Relaxed crystal structures

InAlSeS2 (Cmc21), relaxed in r2SCAN+rVV10:
{"group": "Cmc2_1", "cell": {"a": 3.845, "b": 19.585, "c": 6.2}, "sites": [["In", "4a", 0, 0.1683, 0], ["Al", "4a", 0, 0.3818, 0.0573], ["Se", "4a", 0, 0.0615, 0.7065], ["S", "4a", 0, 0.2799, 0.2391], ["S", "4a", 0, 0.3895, 0.7003]]}

InAlSe3 (R3m), relaxed in r2SCAN+rVV10:
{"group": "R3m", "cell": {"a": 3.917, "c": 28.695}, "sites": [["Se", "3a", 0, 0, 0], ["Al", "3a", "1/3", "2/3", 0.0349], ["Se", "3a", "1/3", "2/3", 0.1158], ["In", "3a", "2/3", "1/3", 0.1748], ["Se", "3a", 0, 0, 0.223]]}

Al2Se3 (Cc), relaxed in r2SCAN+rVV10:
{"group": "Cc", "cell": {"a": 11.706, "b": 6.724, "c": 7.357, "beta": 121.06}, "sites": [["Al", "4a", 0.044, 0.4034, 0.125], ["Al", "4a", 0.2026, 0.9332, 0.1136], ["Se", "4a", -0.0023, 0.0861, 0.9844], ["Se", "4a", 0.3403, 0.0937, -0.0006], ["Se", "4a", 0.1766, 0.5833, 0.01]]}

In2GaAlSe6 (Pm), relaxed in r2SCAN+rVV10:
{"group": "Pm", "cell": {"a": 6.785, "b": 3.918, "c": 9.834, "beta": 103.28}, "sites": [["Se", "1a", 0, 0, 0], ["Se", "1b", 0.4987, 0.5, 0.0017], ["Al", "1a", 0.3675, 0, 0.1064], ["Ga", "1b", 0.8695, 0.5, 0.1088], ["Se", "1a", 0.4489, 0, 0.3494], ["Se", "1b", 0.9499, 0.5, 0.3531], ["In", "1a", 0.8408, 0, 0.5281], ["In", "1b", 0.3421, 0.5, 0.5265], ["Se", "1a", 0.2233, 0, 0.6715], ["Se", "1b", 0.7227, 0.5, 0.6724]]}

InAlTe3 (R3m), relaxed in r2SCAN+rVV10:
{"group": "R3m", "cell": {"a": 4.229, "c": 31.367}, "sites": [["Te", "3a", 0, 0, 0], ["Al", "3a", "1/3", "2/3", 0.0369], ["Te", "3a", "1/3", "2/3", 0.1182], ["In", "3a", "2/3", "1/3", 0.1759], ["Te", "3a", 0, 0, 0.2243]]}

InAlSe3 (R3m), relaxed in r2SCAN:
{"group": "R3m", "cell": {"a": 3.934, "c": 29.394}, "sites": [["Se", "3a", 0, 0, 0], ["Al", "3a", "1/3", "2/3", 0.0341], ["Se", "3a", "1/3", "2/3", 0.113], ["In", "3a", "2/3", "1/3", 0.171], ["Se", "3a", 0, 0, 0.2178]]}

In3AlSe6 (Pm), relaxed in r2SCAN+rVV10:
{"group": "Pm", "cell": {"a": 6.905, "b": 3.973, "c": 9.919, "beta": 103.29}, "sites": [["Se", "1a", 0.02, 0, 0], ["Se", "1b", 0.4855, 0.5, 0.013], ["Al", "1a", 0.3707, 0, 0.1216], ["In", "1b", 0.8732, 0.5, 0.1172], ["Se", "1a", 0.4568, 0, 0.3631], ["Se", "1b", 0.959, 0.5, 0.3784], ["In", "1a", 0.8539, 0, 0.5491], ["In", "1b", 0.3485, 0.5, 0.538], ["Se", "1a", 0.2356, 0, 0.6838], ["Se", "1b", 0.7253, 0.5, 0.6846]]}

InAlSe2S (R3m), relaxed in r2SCAN:
{"group": "R3m", "cell": {"a": 3.861, "c": 28.65}, "sites": [["S", "3a", 0, 0, 0], ["Al", "3a", "2/3", "1/3", 0.0286], ["Se", "3a", "2/3", "1/3", 0.1096], ["In", "3a", 0, 0, 0.1698], ["Se", "3a", "1/3", "2/3", 0.219]]}

In3AlSe5S (Pm), relaxed in r2SCAN+rVV10:
{"group": "Pm", "cell": {"a": 6.868, "b": 3.927, "c": 9.821, "beta": 102.82}, "sites": [["Se", "1a", 0.975, 0, 0], ["S", "1b", 0.5276, 0.5, 0.0348], ["Al", "1a", 0.7015, 0, 0.1244], ["In", "1b", 0.2015, 0.5, 0.1194], ["Se", "1a", 0.7925, 0, 0.3682], ["Se", "1b", 0.2955, 0.5, 0.3823], ["In", "1a", 0.1861, 0, 0.5534], ["In", "1b", 0.6845, 0.5, 0.5474], ["Se", "1a", 0.5649, 0, 0.6934], ["Se", "1b", 0.0608, 0.5, 0.6939]]}

In3AlSe5S (Pm), relaxed in r2SCAN:
{"group": "Pm", "cell": {"a": 6.898, "b": 3.943, "c": 10.064, "beta": 102.54}, "sites": [["Se", "1a", 0.975, 0, 0], ["S", "1b", 0.5274, 0.5, 0.0351], ["Al", "1a", 0.7007, 0, 0.1218], ["In", "1b", 0.2001, 0.5, 0.1174], ["Se", "1a", 0.7905, 0, 0.3593], ["Se", "1b", 0.2922, 0.5, 0.374], ["In", "1a", 0.1844, 0, 0.5433], ["In", "1b", 0.6809, 0.5, 0.5339], ["Se", "1a", 0.5622, 0, 0.6771], ["Se", "1b", 0.055, 0.5, 0.678]]}

In3AlSe5S (P31), relaxed in r2SCAN+rVV10:
{"group": "P3_1", "cell": {"a": 7.064, "c": 18.972}, "sites": [["Al", "3a", 0.0071, 0.3448, 0.039], ["In", "3a", 0.6952, 0.6826, 0.0085], ["Se", "3a", 0.3136, 0.3034, 0.0046], ["Se", "3a", 0.677, 0.0446, 0.9948], ["S", "3a", 0.0458, 0.6792, 0.0289], ["In", "3a", 0.6671, -0.0059, 0.2009], ["In", "3a", 0.0027, 0.6783, 0.1752], ["Se", "3a", 0.0403, 0.3282, 0.1668], ["Se", "3a", 0.621, 0.6349, 0.1546], ["Se", "3a", 0.3414, 0.0612, 0.1938]]}

In3AlSe5S (P1), relaxed in r2SCAN+rVV10:
{"group": "P1", "cell": {"a": 6.95, "b": 6.995, "c": 7.709, "alpha": 116.55, "beta": 117.6, "gamma": 59.9}, "sites": [["Al", "1a", 0.641, 0.447, 0.125], ["In", "1a", 0.4513, 0.6298, 0.6181], ["In", "1a", 0.2587, 0.1261, 0.1007], ["In", "1a", 0.1349, 0.2745, 0.6128], ["S", "1a", 0.886, 0.1046, 1.0131], ["Se", "1a", 0.0486, 0.9259, 0.5199], ["Se", "1a", 0.2473, 0.4585, 0.0155], ["Se", "1a", 0.4659, 0.2129, 0.5018], ["Se", "1a", 0.6148, 0.7421, 0.0185], ["Se", "1a", 0.7539, 0.6147, 0.4944]]}

In3AlTeSe5 (Pm), relaxed in r2SCAN+rVV10:
{"group": "Pm", "cell": {"a": 6.943, "b": 4.023, "c": 10.046, "beta": 103.51}, "sites": [["Se", "1a", 0.975, 0, 0], ["Se", "1b", 0.4937, 0.5, 0.0025], ["Al", "1a", 0.6857, 0, 0.0987], ["In", "1b", 0.1912, 0.5, 0.1256], ["Te", "1a", 0.7665, 0, 0.3594], ["Se", "1b", 0.2763, 0.5, 0.3847], ["In", "1a", 0.1664, 0, 0.552], ["In", "1b", 0.6637, 0.5, 0.5525], ["Se", "1a", 0.546, 0, 0.6908], ["Se", "1b", 0.0449, 0.5, 0.6894]]}

In3AlSe6 (Cm), relaxed in r2SCAN+rVV10:
{"group": "Cm", "cell": {"a": 12.236, "b": 7.716, "c": 6.462, "beta": 117.15}, "sites": [["In", "2a", 0, 0, 0], ["In", "4b", 0.1652, 0.247, 0.6053], ["Al", "2a", 0.4915, 0, 1.0055], ["Se", "2a", 0.0147, 0, 0.6149], ["Se", "2a", 0.2143, 0, 0.3526], ["Se", "2a", 0.6894, 0, 0.3406], ["Se", "4b", 0.3667, 0.2394, 0.0168], ["Se", "2a", 0.5312, 0, 0.6799]]}

In3AlSe6 (P1), relaxed in r2SCAN+rVV10:
{"group": "P1", "cell": {"a": 7.104, "b": 7.106, "c": 7.6, "alpha": 117.83, "beta": 119.58, "gamma": 60.02}, "sites": [["Al", "1a", 0.641, 0.447, 0.125], ["In", "1a", 0.4798, 0.5972, 0.6145], ["In", "1a", 0.274, 0.0909, 0.0396], ["In", "1a", 0.1253, 0.2361, 0.5335], ["Se", "1a", 0.9325, 0.0803, 0.0788], ["Se", "1a", 0.088, 0.9257, 0.5897], ["Se", "1a", 0.2618, 0.4393, 0.9889], ["Se", "1a", 0.4827, 0.1922, 0.4834], ["Se", "1a", 0.6564, 0.7154, 0.0284], ["Se", "1a", 0.7621, 0.6167, 0.5071]]}
